Relaxed structures: F-43m CdTe(110) on I-42d CuInTe2(110)

2 cells of CdTe(110) on 1 of CuInTe2(110), with [1-1-2] along [1-11]; the film is strained by −4.9% and −5.0% in the plane and +5.3% along its normal. The learned potential PET-MAD placed the film on the substrate, for up to three pairs of terminations. DFT then relaxed up to 6 Å on each side of the interface, with the rest of the substrate held and the rest of the film rigid, and the same atoms of each slab alone.

The interface (20 Cd, 11 Cu, 11 In and 42 Te atoms), relaxed in r2SCAN+rVV10:
84
Lattice="7.5997 0 0 -2.5272 7.1672 0 0 0 60.48" pbc="T T F"
Te 2.294 6.181 6.964
Te -0.016 2.795 7.074
In 7.072 0.182 7.897
Cu 2.158 3.858 7.884
Cu 1.48 7.069 9.227
Te 3.759 2.514 9.292
In -1.269 3.646 9.422
Te -1.065 6.421 9.592
Te 2.629 6.36 11.443
In 2.54 3.551 11.597
Cu -2.525 7.165 11.579
Te -0.084 2.565 11.746
Te -1.348 6.149 13.641
In 3.8 0 13.791
Cu -1.264 3.584 13.791
Te 3.889 2.81 13.941
Te 0.089 2.81 15.836
In 0 0 15.986
Cu 2.536 3.584 15.986
Te 2.452 6.149 16.137
Te 3.715 2.565 18.031
Cu 3.8 0 18.181
In -1.264 3.584 18.181
Te -1.174 6.394 18.332
Te 2.625 6.394 20.226
Cu 0 0 20.377
In 2.536 3.584 20.377
Te -0.084 2.565 20.527
Te -1.348 6.149 22.421
In 3.8 0 22.572
Cu -1.264 3.584 22.572
Te 3.889 2.81 22.722
Te 0.095 2.801 24.601
Cu 2.542 3.59 24.766
In 5.075 7.156 24.767
Te 2.45 6.157 24.915
Te 3.717 2.562 26.805
In 6.321 3.604 26.909
Cu 1.275 7.159 26.958
Te -1.172 6.395 27.111
Te 2.587 6.428 29.021
In 2.57 3.67 29.116
Cu 5.04 7.111 29.13
Te -0.013 2.526 29.186
Te -1.428 6.399 31.31
Cd 1.266 7.029 31.399
Te 3.728 2.702 31.484
Cd -1.229 3.662 31.485
Cd -2.453 7.097 33.796
Te -0.114 2.724 33.867
Cd 2.514 3.605 33.878
Te 2.445 6.372 33.853
Te 3.686 2.751 36.272
Cd 6.338 3.564 36.273
Te -1.378 6.335 36.272
Cd 1.275 7.148 36.273
Te -0.114 2.751 38.701
Cd 2.539 3.564 38.702
Te 2.422 6.335 38.701
Cd 5.075 7.148 38.702
Te 3.686 2.751 41.13
Cd 6.338 3.564 41.131
Te -1.378 6.335 41.13
Cd 1.275 7.148 41.131
Te -0.114 2.751 43.559
Cd 2.539 3.564 43.56
Te 2.422 6.335 43.559
Cd 5.075 7.148 43.56
Te 3.686 2.751 45.988
Cd 6.338 3.564 45.989
Te -1.378 6.335 45.988
Cd 1.275 7.148 45.989
Te -0.114 2.751 48.417
Cd 2.539 3.564 48.418
Te 2.422 6.335 48.417
Cd 5.075 7.148 48.418
Te 3.755 2.701 50.763
Te -1.308 6.284 50.763
Cd -1.166 3.496 50.951
Cd 1.37 7.079 50.951
Cd 7.21 0.268 52.658
Cd 2.146 3.852 52.658
Te -0.264 2.866 53.525
Te 2.272 6.45 53.525

The strained slab of F-43m CdTe(110) alone (20 Cd and 20 Te atoms), relaxed in r2SCAN+rVV10:
40
Lattice="7.5997 0 0 -2.5272 7.1672 0 0 0 35.84" pbc="T T F"
Te 3.541 2.859 6.74
Te -1.522 6.443 6.74
Cd 3.412 0.26 7.608
Cd 5.948 3.844 7.608
Cd 2.638 3.493 9.311
Cd -2.425 7.076 9.311
Te -0.042 2.7 9.506
Te 2.494 6.284 9.506
Te 3.682 2.745 11.847
Cd 6.335 3.558 11.848
Te -1.381 6.329 11.847
Cd 1.271 7.142 11.848
Te -0.118 2.745 14.276
Cd 2.535 3.558 14.277
Te 2.418 6.329 14.276
Cd 5.071 7.142 14.277
Te 3.682 2.745 16.705
Cd 6.335 3.558 16.706
Te -1.381 6.329 16.705
Cd 1.271 7.142 16.706
Te -0.118 2.745 19.134
Cd 2.535 3.558 19.135
Te 2.418 6.329 19.134
Cd 5.071 7.142 19.135
Te 3.682 2.745 21.563
Cd 6.335 3.558 21.564
Te -1.381 6.329 21.563
Cd 1.271 7.142 21.564
Te -0.118 2.745 23.992
Cd 2.535 3.558 23.993
Te 2.418 6.329 23.992
Cd 5.071 7.142 23.993
Te 3.751 2.695 26.338
Te -1.312 6.278 26.338
Cd -1.17 3.49 26.526
Cd 1.367 7.073 26.526
Cd 7.206 0.262 28.233
Cd 2.142 3.846 28.233
Te -0.268 2.861 29.1
Te 2.268 6.444 29.1
